Relaxed point defects in InTa3O9 (P21/m)

Each is one defect in a periodic cell, named by the atoms that it adds and removes. Nearby atoms may have rearranged, and its site needn't be the most stable one. Unless it was free, the lattice is the bulk crystal's, which may come from another functional.

Mo in place of one Ta atom (In8MoO72Ta23, charge -1, atomic moments summing to 1.8 μB), loosely relaxed in r2SCAN:
104
Lattice="-0.3054 7.3931 8.2737 0.3054 7.3931 -8.2737 -10.2526 7.3931 -0.0216" pbc="T T T"
O -8.298 14.346 -7.309
O -0.534 7.916 -6.498
O -5.647 10.574 -6.504
Ta -2.231 7.327 -5.773
Ta -7.343 11.144 -5.772
Ta -2.218 11.149 -5.757
Ta -7.343 14.729 -5.781
O -2.892 9.243 -5.653
O -6.6 12.933 -5.405
In -4.824 9.229 -4.646
In -9.94 16.615 -4.63
O -3.673 6.997 -4.382
O -8.785 11.477 -4.385
O -3.664 11.493 -4.37
O -8.8 14.424 -4.419
O -1.188 7.777 -3.905
O -6.296 10.672 -3.929
O -1.172 10.697 -3.906
O -6.268 15.166 -3.943
In -5.132 12.976 -3.657
In 0.015 5.565 -3.621
O -8.482 9.239 -2.916
O -3.373 9.242 -2.905
O -8.55 16.681 -2.929
O -1.941 5.544 -2.625
O -7.003 12.88 -2.615
O -1.932 12.937 -2.626
Mo -7.724 14.834 -2.585
Ta -2.612 7.453 -2.52
Ta -2.61 11.031 -2.516
Ta -7.704 11.054 -2.518
O -4.309 6.868 -1.798
O -9.416 11.599 -1.794
O -4.293 11.589 -1.769
O -9.474 14.303 -1.842
O -4.282 14.266 -1.787
O -9.432 19.026 -1.792
O -1.649 3.255 -0.988
O -6.773 7.833 -1.005
O -1.67 7.847 -0.992
O -6.774 10.61 -0.983
O -1.648 10.646 -0.996
O -6.762 15.153 -1.025
O -6.783 18.015 -0.993
O -4.54 9.224 -0.196
O -9.683 9.252 -0.208
O -4.547 16.632 -0.205
O -9.679 16.655 -0.214
Ta -10.216 14.802 -0.092
Ta -0.006 0.023 -0.001
Ta -5.12 7.381 -0.011
Ta -10.25 11.114 -0.018
Ta -5.132 11.075 -0.001
Ta -5.171 14.783 -0.031
Ta -10.251 18.508 -0.024
Ta -5.126 18.465 -0.013
O -5.691 5.535 0.184
O -0.563 5.556 0.187
O -5.671 12.911 0.225
O -0.578 12.952 0.204
O -3.477 4.14 0.99
O -3.467 6.935 0.982
O -8.596 11.545 0.977
O -3.46 11.521 0.986
O -8.596 14.341 0.956
O -3.484 14.333 0.984
O -8.6 18.937 0.975
O -0.83 3.192 1.778
O -5.949 7.892 1.755
O -0.817 7.913 1.76
O -5.943 10.566 1.788
O -0.818 10.587 1.782
O -5.963 15.302 1.765
Ta -2.49 7.343 2.49
Ta -7.65 11.147 2.506
Ta -2.512 11.151 2.511
Ta -7.659 14.723 2.491
O -8.296 9.247 2.59
O -3.18 9.242 2.619
O -8.322 16.631 2.596
O -1.76 5.544 2.896
O -6.89 12.941 2.874
O -1.758 12.941 2.902
In -5.12 9.245 3.629
In -10.239 16.642 3.632
O -3.944 7.016 3.891
O -9.093 11.488 3.873
O -3.96 11.476 3.898
O -9.092 14.393 3.878
O -1.457 7.783 4.365
O -6.592 10.719 4.366
O -1.464 10.702 4.378
O -6.602 15.17 4.352
In -0.303 5.543 4.637
In -5.454 12.923 4.627
O -3.661 9.244 5.371
O -7.388 12.935 5.632
Ta -2.911 7.452 5.747
Ta -8.038 14.844 5.745
Ta -8.054 10.985 5.752
Ta -2.906 11.033 5.758
O -4.607 11.593 6.487
O -9.74 14.288 6.477
O -1.957 7.853 7.274

Mo in place of one Ta atom (In8MoO72Ta23, charge -3, atomic moments summing to 1.8 μB), loosely relaxed in r2SCAN:
104
Lattice="-0.3054 7.3931 8.2737 0.3054 7.3931 -8.2737 -10.2526 7.3931 -0.0216" pbc="T T T"
Ta -9.834 14.763 -8.2
O -8.335 14.366 -7.155
O -0.576 7.931 -6.485
O -5.644 10.572 -6.514
Ta -2.284 7.336 -5.801
Ta -7.328 11.166 -5.766
Ta -2.229 11.159 -5.756
O -2.932 9.264 -5.665
Ta -7.316 14.76 -5.5
O -6.565 12.924 -5.353
In -4.841 9.19 -4.659
In -10.021 16.558 -4.686
O -9.042 14.354 -4.455
O -3.725 7.006 -4.392
O -8.774 11.446 -4.393
O -3.647 11.528 -4.367
O -6.015 15.214 -3.96
O -1.292 7.809 -3.895
O -6.296 10.614 -3.941
O -1.188 10.675 -3.913
In -0.051 5.501 -3.581
In -5.056 13.05 -3.61
O -8.618 16.684 -2.998
O -8.49 9.229 -2.917
O -3.415 9.263 -2.897
Mo -7.77 14.813 -2.846
O -6.994 12.867 -2.687
O -2.001 5.55 -2.614
O -1.885 12.921 -2.608
Ta -2.664 7.469 -2.497
Ta -7.685 11.046 -2.544
Ta -2.606 11.031 -2.519
O -4.353 6.874 -1.806
O -9.406 11.578 -1.792
O -4.284 11.607 -1.771
O -9.495 14.259 -1.833
O -4.232 14.254 -1.798
O -9.438 19.015 -1.793
O -6.707 15.174 -1.157
O -1.651 3.262 -0.982
O -6.783 7.843 -0.998
O -1.684 7.84 -0.984
O -6.767 10.611 -0.999
O -1.648 10.632 -0.995
O -6.792 18.012 -1.004
O -4.539 9.236 -0.201
O -9.677 9.251 -0.188
O -9.686 16.644 -0.216
O -4.537 16.651 -0.213
Ta -10.195 14.764 -0.15
Ta -5.256 14.823 -0.109
Ta -10.242 11.092 -0.01
Ta -5.139 11.091 -0.005
Ta -10.239 18.496 -0.033
Ta -5.141 18.468 -0.009
Ta -5.163 7.412 0.069
O -5.689 5.536 0.178
O -0.573 5.542 0.194
O -5.682 12.917 0.187
O -0.574 12.93 0.217
O -8.591 14.328 0.942
O -3.482 4.157 0.987
O -3.461 6.947 0.99
O -8.596 11.55 0.98
O -3.457 11.516 0.977
O -3.507 14.345 0.966
O -8.588 18.928 0.972
O -5.97 7.907 1.74
O -5.985 15.316 1.74
O -0.842 3.185 1.776
O -0.778 7.912 1.789
O -5.948 10.591 1.78
O -0.802 10.596 1.793
Ta -2.45 7.331 2.482
Ta -7.666 11.15 2.52
Ta -2.497 11.163 2.494
Ta -7.662 14.723 2.478
O -3.121 9.246 2.615
O -8.31 9.27 2.646
O -8.308 16.631 2.58
O -1.713 5.528 2.886
O -6.88 12.944 2.872
O -1.821 12.953 2.897
In -5.044 9.325 3.601
In -10.224 16.642 3.609
O -3.823 6.984 3.901
O -3.977 11.44 3.888
O -9.089 11.54 3.876
O -9.079 14.397 3.879
O -1.399 7.783 4.384
O -6.607 10.733 4.371
O -1.449 10.748 4.388
O -6.613 15.156 4.351
In -0.288 5.573 4.645
In -5.469 12.933 4.654
O -3.598 9.236 5.383
O -7.404 12.924 5.644
Ta -8.072 10.956 5.736
Ta -2.836 7.452 5.793
Ta -2.918 11.03 5.775
Ta -8.035 14.838 5.754
O -4.625 11.585 6.471
O -9.712 14.265 6.512
O -1.906 7.83 7.308

Mo in place of one Ta atom (In8MoO72Ta23, charge -2, atomic moments summing to 2.7 μB), loosely relaxed in r2SCAN:
104
Lattice="-0.3054 7.3931 8.2737 0.3054 7.3931 -8.2737 -10.2526 7.3931 -0.0216" pbc="T T T"
O -8.283 14.353 -7.299
O -0.536 7.911 -6.492
O -5.649 10.576 -6.51
Ta -2.25 7.329 -5.786
Ta -7.339 11.143 -5.766
Ta -7.331 14.737 -5.756
O -2.902 9.252 -5.651
Ta -2.225 11.156 -5.75
O -6.603 12.929 -5.401
In -9.973 16.605 -4.668
In -4.83 9.211 -4.649
O -8.856 14.406 -4.464
O -3.684 6.999 -4.385
O -8.785 11.468 -4.382
O -3.662 11.515 -4.366
O -6.173 15.153 -3.996
O -1.208 7.792 -3.893
O -6.299 10.645 -3.936
O -1.18 10.696 -3.902
In -0.004 5.556 -3.608
In -5.116 13.031 -3.648
O -8.61 16.693 -2.96
O -8.487 9.229 -2.92
O -3.385 9.25 -2.903
Mo -7.766 14.835 -2.664
O -1.966 5.548 -2.618
O -7.005 12.87 -2.641
O -1.912 12.934 -2.615
Ta -2.618 7.462 -2.514
Ta -7.695 11.047 -2.522
Ta -2.618 11.038 -2.515
O -4.32 6.871 -1.81
O -9.408 11.58 -1.779
O -4.294 11.599 -1.765
O -9.547 14.244 -1.833
O -4.267 14.26 -1.795
O -9.434 19.026 -1.785
O -1.65 3.256 -0.983
O -6.771 7.836 -1.012
O -1.686 7.845 -0.977
O -6.768 10.606 -0.984
O -1.65 10.645 -0.995
O -6.721 15.186 -1.032
O -6.783 18.013 -0.998
O -9.681 9.249 -0.19
O -4.533 9.231 -0.203
O -9.688 16.648 -0.215
O -4.521 16.651 -0.19
Ta -10.204 14.782 -0.121
Ta -5.216 14.817 -0.052
Ta -0.002 3.72 0.015
Ta -10.238 7.409 -0.004
Ta -5.117 7.393 -0.011
Ta -5.134 11.089 0.003
Ta -10.25 18.504 -0.026
Ta -5.128 18.469 -0.01
O -5.684 5.54 0.177
O -0.577 5.544 0.216
O -5.667 12.914 0.22
O -0.573 12.946 0.218
O -3.477 4.156 0.996
O -3.464 6.942 0.984
O -8.595 11.543 0.981
O -3.453 11.517 0.985
O -8.596 14.332 0.952
O -3.471 14.333 0.979
O -8.598 18.926 0.976
O -5.96 7.897 1.719
O -0.835 3.185 1.787
O -0.803 7.915 1.779
O -5.941 10.571 1.789
O -0.814 10.589 1.791
O -5.963 15.314 1.783
Ta -2.469 7.344 2.482
Ta -7.652 11.148 2.513
Ta -2.507 11.157 2.51
Ta -7.659 14.72 2.49
O -8.295 9.25 2.605
O -3.164 9.244 2.622
O -8.321 16.624 2.59
O -1.743 5.54 2.897
O -6.88 12.938 2.875
O -1.775 12.945 2.908
In -5.096 9.258 3.626
In -10.237 16.643 3.627
O -3.891 7.011 3.898
O -9.089 11.506 3.872
O -3.967 11.463 3.898
O -9.085 14.388 3.878
O -1.434 7.784 4.374
O -6.601 10.711 4.372
O -1.46 10.718 4.387
O -6.605 15.159 4.357
In -0.298 5.551 4.64
In -5.456 12.926 4.642
O -3.644 9.243 5.378
O -7.396 12.927 5.634
Ta -8.064 10.97 5.748
Ta -8.039 14.838 5.747
Ta -2.894 7.448 5.76
Ta -2.907 11.034 5.765
O -4.613 11.592 6.48
O -9.738 14.28 6.484
O -1.939 7.851 7.283

Mo in place of one Ta atom (In8MoO72Ta23, atomic moments summing to 0.9 μB), loosely relaxed in r2SCAN:
104
Lattice="-0.3054 7.3931 8.2737 0.3054 7.3931 -8.2737 -10.2526 7.3931 -0.0216" pbc="T T T"
O -8.315 14.356 -7.27
O -0.515 7.922 -6.475
O -5.653 10.584 -6.515
Ta -2.206 7.351 -5.777
Ta -7.338 11.162 -5.774
Ta -2.215 11.157 -5.762
Ta -7.35 14.733 -5.778
O -2.892 9.253 -5.651
O -6.58 12.943 -5.387
In -9.944 16.633 -4.656
In -4.818 9.232 -4.63
O -3.652 7.023 -4.375
O -8.782 11.481 -4.384
O -3.653 11.489 -4.374
O -8.782 14.396 -4.375
O -1.163 7.789 -3.904
O -6.288 10.699 -3.921
O -1.16 10.712 -3.901
O -6.291 15.177 -3.902
In -0.006 5.549 -3.659
In -5.126 12.957 -3.651
O -8.484 9.246 -2.912
O -3.348 9.256 -2.893
O -8.493 16.638 -2.91
O -1.93 5.552 -2.629
O -7.061 12.939 -2.634
O -1.944 12.952 -2.634
Ta -2.602 7.464 -2.518
Ta -7.723 11.037 -2.53
Ta -2.602 11.051 -2.517
Ta -7.736 14.85 -2.527
O -4.296 6.895 -1.788
O -9.425 11.573 -1.783
O -4.299 11.611 -1.789
O -9.425 14.248 -1.792
O -4.307 14.284 -1.795
O -9.42 18.983 -1.781
O -1.656 3.236 -1.005
O -6.79 7.842 -0.995
O -1.63 7.85 -0.998
O -6.776 10.64 -1.004
O -1.64 10.684 -0.978
O -6.786 15.236 -0.996
O -6.778 18.04 -1.006
O -9.709 9.169 -0.222
O -4.555 9.25 -0.208
O -9.645 16.602 -0.226
O -4.557 16.643 -0.212
Ta -5.125 3.705 -0.012
Ta -0.023 7.283 0.01
Ta -5.134 7.405 -0.007
Ta -10.245 10.999 -0.033
Ta -5.128 11.097 -0.01
Mo -0.037 14.714 0.013
Ta -5.123 14.793 -0.018
Ta -10.199 18.351 -0.037
O -0.588 5.5 0.195
O -5.693 5.552 0.184
O -5.696 12.945 0.184
O -0.517 13.003 0.175
O -3.473 4.151 0.984
O -3.472 6.954 0.975
O -8.614 11.51 0.963
O -3.472 11.551 0.976
O -8.606 14.325 0.976
O -3.468 14.347 0.974
O -8.62 18.955 0.984
O -0.831 3.172 1.773
O -5.947 7.915 1.772
O -0.826 7.9 1.756
O -5.955 10.586 1.765
O -0.829 10.584 1.754
O -5.951 15.306 1.766
Ta -2.525 7.344 2.504
Ta -7.651 11.156 2.495
Ta -2.525 11.158 2.502
Ta -7.646 14.74 2.499
O -8.309 9.25 2.618
O -3.191 9.253 2.607
O -8.32 16.645 2.598
O -1.76 5.553 2.889
O -6.898 12.942 2.874
O -1.76 12.946 2.875
In -5.13 9.237 3.622
In -10.243 16.638 3.635
O -3.964 7.012 3.882
O -9.089 11.489 3.887
O -3.96 11.5 3.888
O -9.091 14.411 3.873
O -1.477 7.804 4.347
O -6.595 10.701 4.352
O -1.467 10.715 4.358
O -6.6 15.166 4.357
In -0.308 5.563 4.637
In -5.437 12.969 4.613
O -3.677 9.258 5.355
O -7.366 12.941 5.632
Ta -8.026 11.038 5.736
Ta -2.917 11.043 5.746
Ta -2.909 7.473 5.753
Ta -8.065 14.842 5.762
O -9.752 14.251 6.431
O -4.605 11.616 6.482
O -1.95 7.847 7.254

Mo in place of one Ta atom (In16MoO144Ta47, charge +1), loosely relaxed in r2SCAN:
208
Lattice="0 14.7863 0 -9.9472 7.3931 -8.2952 -10.558 7.3931 8.2521" pbc="T T T"
O -10.779 10.573 -6.516
O -10.763 15.3 -6.505
O -10.774 17.968 -6.52
O -10.775 22.691 -6.518
Ta -7.355 7.323 -5.763
Ta -12.473 11.146 -5.789
Ta -7.336 11.141 -5.778
Ta -7.335 14.722 -5.777
Ta -12.471 18.536 -5.795
Ta -7.335 18.54 -5.786
Ta -12.474 22.12 -5.796
O -8.012 9.233 -5.65
Ta -12.439 14.728 -5.75
O -13.136 16.624 -5.678
O -7.997 16.631 -5.659
O -13.139 24.027 -5.68
O -6.582 5.543 -5.376
O -11.702 12.931 -5.392
O -6.586 12.928 -5.374
O -11.717 20.327 -5.42
In -9.949 9.24 -4.667
In -9.939 16.635 -4.66
O -8.789 6.997 -4.372
O -8.781 11.445 -4.377
O -13.907 11.475 -4.399
O -13.905 14.392 -4.396
O -8.78 14.39 -4.387
O -13.908 18.867 -4.406
O -8.781 18.863 -4.402
O -13.904 21.788 -4.401
O -6.337 7.767 -3.868
O -11.416 10.697 -3.923
O -6.289 10.674 -3.909
O -11.418 15.173 -3.923
O -6.289 15.175 -3.907
O -11.414 18.091 -3.935
O -6.29 18.114 -3.901
O -11.409 22.565 -3.935
In -15.38 12.932 -3.668
In -10.247 12.922 -3.651
In -15.379 20.33 -3.673
In -10.26 20.31 -3.706
In -5.132 5.534 -3.639
In -5.125 12.937 -3.644
O -8.445 9.184 -2.888
O -13.609 16.631 -2.922
O -8.494 16.637 -2.909
O -13.608 24.023 -2.922
O -12.177 20.327 -2.664
O -7.093 5.584 -2.638
O -12.187 12.937 -2.645
O -7.059 12.929 -2.627
Mo -7.737 7.451 -2.498
Ta -12.854 11.025 -2.533
Ta -7.717 11.038 -2.523
Ta -12.863 14.839 -2.521
Ta -7.734 14.847 -2.527
Ta -12.855 18.423 -2.541
Ta -7.747 18.423 -2.532
Ta -12.846 22.233 -2.544
O -4.305 4.217 -1.79
O -9.331 6.896 -1.808
O -4.306 6.885 -1.781
O -14.549 11.604 -1.806
O -9.422 11.581 -1.804
O -4.304 11.601 -1.786
O -14.555 14.274 -1.794
O -9.426 14.269 -1.798
O -4.302 14.272 -1.786
O -14.548 18.995 -1.809
O -9.435 19.024 -1.816
O -14.536 21.664 -1.802
O -6.802 7.816 -1.086
O -1.656 3.248 -0.987
O -1.655 7.841 -0.987
O -11.9 10.635 -1.01
O -6.791 10.619 -0.993
O -1.651 10.639 -0.995
O -17.033 15.235 -1.016
O -11.902 15.24 -1.008
O -6.784 15.237 -1.003
O -1.652 15.24 -0.983
O -17.028 18.035 -1.019
O -11.901 18.04 -1.016
O -6.788 18.051 -1.011
O -17.023 22.628 -1.023
O -11.852 22.621 -1.043
O -17.025 25.425 -1.024
O -9.665 9.244 -0.226
O -4.6 9.226 -0.229
O -19.932 16.633 -0.234
O -14.81 16.631 -0.215
O -9.675 16.642 -0.23
O -4.573 16.641 -0.215
O -19.934 24.026 -0.237
O -14.801 24.027 -0.222
Ta 0 3.695 0.002
Ta -5.039 7.364 0.038
Ta -15.373 11.089 -0.032
Ta -10.252 11.094 -0.012
Ta -5.137 11.095 -0.008
Ta -20.501 14.785 -0.042
Ta -15.386 14.786 -0.015
Ta -10.248 14.794 -0.016
Ta -5.132 14.787 -0.009
Ta -15.373 18.483 -0.031
Ta -10.249 18.486 -0.024
Ta -5.134 18.484 -0.01
Ta -20.499 22.177 -0.045
Ta -15.373 22.179 -0.032
Ta -10.268 7.426 0.064
O -0.569 5.545 0.202
O -5.729 5.558 0.159
O -15.951 12.936 0.177
O -10.814 12.939 0.166
O -5.713 12.935 0.177
O -0.568 12.937 0.194
O -15.942 20.331 0.171
O -10.795 20.35 0.153
O -18.849 26.323 0.949
O -3.489 4.158 0.988
O -3.442 6.922 0.993
O -8.569 6.956 0.953
O -13.722 11.54 0.964
O -8.599 11.541 0.978
O -3.48 11.52 0.972
O -18.855 14.33 0.963
O -13.729 14.336 0.97
O -8.6 14.34 0.975
O -3.481 14.332 0.976
O -18.856 18.926 0.961
O -13.723 18.935 0.963
O -8.599 18.937 0.972
O -18.849 21.728 0.954
O -13.712 21.735 0.964
O -16.202 17.965 1.749
O -11.076 17.982 1.747
O -5.944 7.898 1.757
O -11.075 10.575 1.759
O -5.951 10.574 1.773
O -16.208 15.298 1.779
O -11.079 15.305 1.757
O -5.951 15.301 1.768
O -5.955 17.974 1.763
O -16.197 22.685 1.752
O -11.071 22.702 1.777
O -16.196 25.357 1.752
Ta -7.641 7.335 2.5
Ta -12.772 11.152 2.489
Ta -7.647 11.15 2.503
Ta -12.774 14.729 2.49
Ta -7.647 14.727 2.501
Ta -12.773 18.543 2.488
Ta -7.65 18.543 2.499
Ta -12.795 22.116 2.509
O -8.311 9.241 2.613
O -13.434 16.637 2.598
O -8.314 16.635 2.61
O -13.436 24.029 2.604
O -6.886 5.545 2.886
O -12.015 12.941 2.878
O -6.887 12.939 2.885
O -12.01 20.337 2.873
In -5.12 9.248 3.642
In -10.241 9.251 3.648
In -15.373 16.625 3.609
In -10.247 16.635 3.626
In -5.123 16.634 3.638
In -15.379 24.038 3.615
O -9.085 7.006 3.878
O -14.214 11.475 3.873
O -9.089 11.476 3.887
O -14.233 14.408 3.875
O -9.089 14.399 3.886
O -14.217 18.875 3.871
O -9.088 18.872 3.884
O -14.218 21.789 3.873
O -11.721 18.096 4.35
O -6.588 7.782 4.358
O -11.721 10.705 4.357
O -6.593 10.704 4.366
O -11.725 15.177 4.355
O -6.591 15.173 4.364
O -6.592 18.095 4.361
O -11.721 22.571 4.358
In -10.559 12.938 4.618
In -10.558 20.333 4.617
O -13.926 16.636 5.348
O -8.788 9.241 5.368
O -8.792 16.634 5.362
O -13.925 24.027 5.351
O -7.367 5.545 5.637
O -12.503 12.941 5.625
O -7.367 12.939 5.638
O -12.499 20.335 5.626
Ta -8.03 7.451 5.75
Ta -13.164 11.031 5.74
Ta -13.161 14.849 5.736
Ta -8.032 14.847 5.749
Ta -13.164 18.426 5.735
Ta -8.032 18.421 5.748
Ta -13.16 22.242 5.748
Ta -8.033 11.033 5.753
O -9.728 6.88 6.474
O -9.732 11.603 6.479
O -9.73 14.272 6.478
O -9.729 18.997 6.474
Ta -10.556 18.483 8.248

Mo in place of one Ta atom (In8MoO72Ta23, charge +1), loosely relaxed in HSE06:
104
Lattice="-0.3054 7.3931 8.2737 0.3054 7.3931 -8.2737 -10.2526 7.3931 -0.0216" pbc="T T T"
O -8.309 14.357 -7.277
O -0.532 7.906 -6.512
O -5.658 10.575 -6.511
Ta -7.339 11.138 -5.78
Ta -2.222 11.143 -5.767
Ta -7.361 14.72 -5.751
Ta -2.187 7.352 -5.731
O -2.9 9.238 -5.645
O -6.608 12.933 -5.387
In -4.812 9.261 -4.607
In -9.935 16.647 -4.635
O -3.645 7.003 -4.363
O -8.784 11.463 -4.392
O -3.655 11.477 -4.372
O -8.792 14.388 -4.36
O -1.162 7.792 -3.928
O -6.291 10.724 -3.914
O -1.166 10.699 -3.925
O -6.343 15.157 -3.883
In -0.003 5.514 -3.699
In -5.144 12.916 -3.654
O -8.467 9.243 -2.904
O -3.334 9.239 -2.895
O -8.412 16.575 -2.884
O -1.911 5.547 -2.658
O -1.924 12.942 -2.652
O -7.086 12.983 -2.657
Ta -2.601 7.44 -2.515
Ta -7.747 11.04 -2.539
Ta -2.6 11.036 -2.524
Mo -7.738 14.844 -2.503
O -4.268 6.896 -1.751
O -9.423 11.62 -1.813
O -4.285 11.598 -1.787
O -9.296 14.307 -1.804
O -4.284 14.286 -1.773
O -9.401 18.964 -1.804
O -6.798 15.191 -1.121
O -1.644 3.271 -1.015
O -6.771 7.817 -1.018
O -1.586 7.821 -1.037
O -6.78 10.676 -1.028
O -1.641 10.66 -1.01
O -6.777 18.041 -1.012
O -9.699 9.25 -0.236
O -4.602 9.246 -0.201
O -9.69 16.637 -0.225
O -4.634 16.616 -0.228
Ta -5.132 3.704 -0.012
Ta -0.003 3.699 -0.009
Ta -10.241 7.4 -0.029
Ta -5.139 7.395 0.006
Ta -5.135 11.092 -0.021
Ta -0.001 11.094 0
Ta -5.036 14.754 0.036
Ta -0.021 7.429 0.089
O -5.706 12.953 0.145
O -5.688 5.543 0.183
O -0.515 5.568 0.154
O -0.535 12.942 0.17
O -3.49 4.114 0.988
O -3.488 6.967 1.002
O -8.619 11.518 0.988
O -3.503 11.533 0.993
O -3.454 14.338 0.998
O -8.586 14.37 0.968
O -8.611 18.913 0.986
O -0.851 3.206 1.748
O -5.977 10.589 1.744
O -5.965 15.272 1.738
O -5.973 7.897 1.793
O -0.85 7.905 1.781
O -0.854 10.585 1.753
Ta -2.558 7.333 2.537
Ta -7.648 11.138 2.493
Ta -2.536 11.139 2.502
Ta -7.642 14.73 2.501
O -8.334 9.235 2.634
O -3.212 9.242 2.63
O -8.327 16.628 2.629
O -1.792 5.55 2.883
O -6.916 12.931 2.884
O -1.785 12.936 2.874
In -5.134 9.231 3.655
In -10.247 16.645 3.652
O -3.984 7.003 3.907
O -9.091 11.445 3.904
O -3.963 11.484 3.9
O -9.083 14.384 3.892
O -6.598 10.676 4.341
O -1.477 10.701 4.346
O -6.591 15.181 4.34
O -1.482 7.791 4.354
In -0.305 5.531 4.613
In -5.425 12.943 4.595
O -3.651 9.241 5.371
O -7.34 12.93 5.62
Ta -8.015 11.049 5.74
Ta -2.913 11.038 5.746
Ta -8.031 14.841 5.736
Ta -2.904 7.45 5.756
O -4.59 11.597 6.496
O -9.706 14.279 6.48
O -1.947 7.826 7.27

Mo in place of one Ta atom (In8MoO72Ta23, atomic moments summing to 0.9 μB), loosely relaxed in HSE06:
104
Lattice="-0.3054 7.3931 8.2737 0.3054 7.3931 -8.2737 -10.2526 7.3931 -0.0216" pbc="T T T"
O -8.31 14.361 -7.282
O -0.529 7.907 -6.496
O -5.67 10.574 -6.519
Ta -7.349 11.142 -5.776
Ta -2.219 11.146 -5.762
Ta -7.359 14.73 -5.761
Ta -2.182 7.346 -5.719
O -2.902 9.236 -5.637
O -6.614 12.933 -5.417
In -4.82 9.245 -4.624
In -9.927 16.64 -4.601
O -3.653 6.997 -4.363
O -8.785 11.478 -4.382
O -3.66 11.488 -4.369
O -8.763 14.4 -4.358
O -1.171 7.793 -3.91
O -6.297 10.695 -3.933
O -1.172 10.696 -3.921
O -6.275 15.154 -3.922
In -5.136 12.964 -3.692
In 0.028 5.561 -3.605
O -8.463 9.238 -2.915
O -3.349 9.243 -2.898
O -8.471 16.62 -2.908
O -7.043 12.941 -2.677
O -1.921 12.94 -2.651
O -1.921 5.552 -2.638
Ta -2.622 7.445 -2.508
Ta -7.725 11.036 -2.538
Ta -2.609 11.04 -2.525
Mo -7.673 14.837 -2.522
O -4.291 6.883 -1.767
O -9.407 11.6 -1.795
O -4.279 11.595 -1.769
O -9.414 14.311 -1.815
O -4.276 14.288 -1.765
O -9.414 18.993 -1.797
O -6.806 15.147 -1.084
O -1.642 3.269 -1.01
O -6.768 7.818 -1.021
O -1.653 7.832 -1.005
O -6.767 10.661 -1.022
O -1.645 10.665 -1.012
O -6.78 18.035 -1.021
O -9.707 9.248 -0.214
O -4.589 9.238 -0.201
O -9.702 16.649 -0.212
O -4.637 16.61 -0.226
Ta -10.227 14.795 -0.076
Ta -0.005 3.71 0.002
Ta -10.248 7.404 -0.029
Ta -5.139 7.388 0.008
Ta -5.123 11.081 -0.013
Ta -0.004 11.103 -0.004
Ta -5.04 14.746 0.038
Ta -5.14 18.482 -0.015
O -5.69 5.536 0.177
O -0.542 5.554 0.176
O -5.695 12.94 0.163
O -0.552 12.949 0.191
O -3.497 4.102 0.993
O -3.492 6.959 0.999
O -8.613 11.523 0.987
O -3.494 11.53 1.008
O -3.456 14.338 1.013
O -8.603 14.364 0.967
O -8.615 18.916 0.983
O -5.971 15.273 1.739
O -0.851 3.202 1.76
O -5.975 7.896 1.766
O -0.839 7.902 1.754
O -5.971 10.585 1.753
O -0.847 10.594 1.765
Ta -2.502 7.351 2.496
Ta -7.648 11.141 2.498
Ta -2.519 11.151 2.517
Ta -7.657 14.73 2.493
O -8.326 9.242 2.628
O -3.201 9.248 2.632
O -8.333 16.628 2.618
O -1.788 5.546 2.884
O -6.915 12.936 2.873
O -1.77 12.942 2.909
In -5.119 9.238 3.649
In -10.248 16.642 3.633
O -3.951 7.013 3.905
O -9.092 11.468 3.893
O -3.959 11.488 3.909
O -9.084 14.383 3.889
O -6.594 10.698 4.344
O -6.596 15.176 4.337
O -1.465 7.79 4.353
O -1.477 10.694 4.36
In -0.307 5.54 4.613
In -5.444 12.929 4.602
O -3.648 9.244 5.377
O -7.359 12.93 5.614
Ta -2.904 7.451 5.739
Ta -8.045 11.009 5.735
Ta -2.907 11.04 5.749
Ta -8.029 14.832 5.734
O -4.591 11.588 6.5
O -9.712 14.287 6.485
O -1.948 7.825 7.262
